Relaxed point defects in Y2HfN3 (Immm)

Each is one defect in a periodic cell, named by the atoms that it adds and removes. Nearby atoms may have rearranged, and its site needn't be the most stable one. Unless it was free, the lattice is the bulk crystal's, which may come from another functional.

One interstitial N atom (Hf12N37Y24), relaxed in r2SCAN with the lattice free:
73
Lattice="0 -9.6308 0 -10.0226 4.8154 0 0 -4.8154 -10.1115" pbc="T T T"
N -5.014 -9.621 -8.585
N -5.014 -4.806 -8.585
N -1.715 -9.686 -8.549
N -8.312 -9.556 -8.549
Y -1.652 -7.213 -8.459
N -8.312 -4.871 -8.549
N -1.715 -4.741 -8.549
Y -8.375 -2.398 -8.459
Y -1.714 -12.029 -8.378
Y -8.314 -7.213 -8.378
Y -4.982 -7.213 -8.421
Y -5.045 -2.398 -8.421
Y -6.682 -9.618 -6.742
Y -3.345 -9.624 -6.742
Y -0.002 -9.636 -6.738
Y -6.682 -4.809 -6.742
Y -3.345 -4.803 -6.742
Y -0.002 -4.791 -6.738
N -0.002 -12.029 -6.583
N -6.678 -7.213 -6.589
N -3.323 -7.213 -6.622
N -0.002 -7.213 -6.632
N -6.704 -2.398 -6.622
N -3.349 -2.398 -6.589
N -5.014 -9.621 -5.059
N -1.669 -9.621 -5.059
Hf -5.014 -7.213 -5.059
Hf -1.679 -7.213 -5.079
N -8.358 -4.806 -5.059
N -5.014 -4.806 -5.059
N -1.669 -4.806 -5.059
Hf -8.348 -2.398 -5.079
Hf -5.014 -2.398 -5.059
N -8.358 0.01 -5.059
Hf -8.348 -7.213 -5.04
Hf -1.679 -2.398 -5.04
N -6.704 -7.213 -3.496
N -3.349 -7.213 -3.529
N -0.002 -7.213 -3.535
N -6.678 -2.398 -3.529
N -3.323 -2.398 -3.496
N -0.002 -2.398 -3.486
Y -3.345 -9.618 -3.377
Y -0.002 -9.606 -3.381
Y -6.682 -4.803 -3.377
Y -3.345 -4.809 -3.377
Y -0.002 -4.821 -3.381
Y -6.682 0.007 -3.377
Y -5.045 -7.213 -1.698
Y -1.713 -7.213 -1.74
Y -8.314 -2.398 -1.74
Y -4.982 -2.398 -1.698
Y -1.652 -2.398 -1.659
Y -8.375 2.417 -1.659
N -1.715 -4.871 -1.569
N -8.312 -4.741 -1.569
N -8.312 -0.055 -1.569
N -1.715 0.075 -1.569
N -5.014 -4.806 -1.534
N -5.014 0.01 -1.534
Hf -0.002 -9.422 -0.003
N -3.366 -7.213 -0.003
N -0.002 -7.213 -0.003
Hf -0.002 -5.005 -0.003
Hf -3.353 -4.862 -0.003
Hf -6.674 -4.749 -0.003
N -0.002 -3.058 -0.003
N -6.661 -2.398 -0.003
N -3.314 -2.398 -0.003
N -0.002 -1.738 -0.004
Hf -6.674 -0.047 -0.004
Hf -3.353 0.066 -0.004
N -6.713 2.417 -0.004
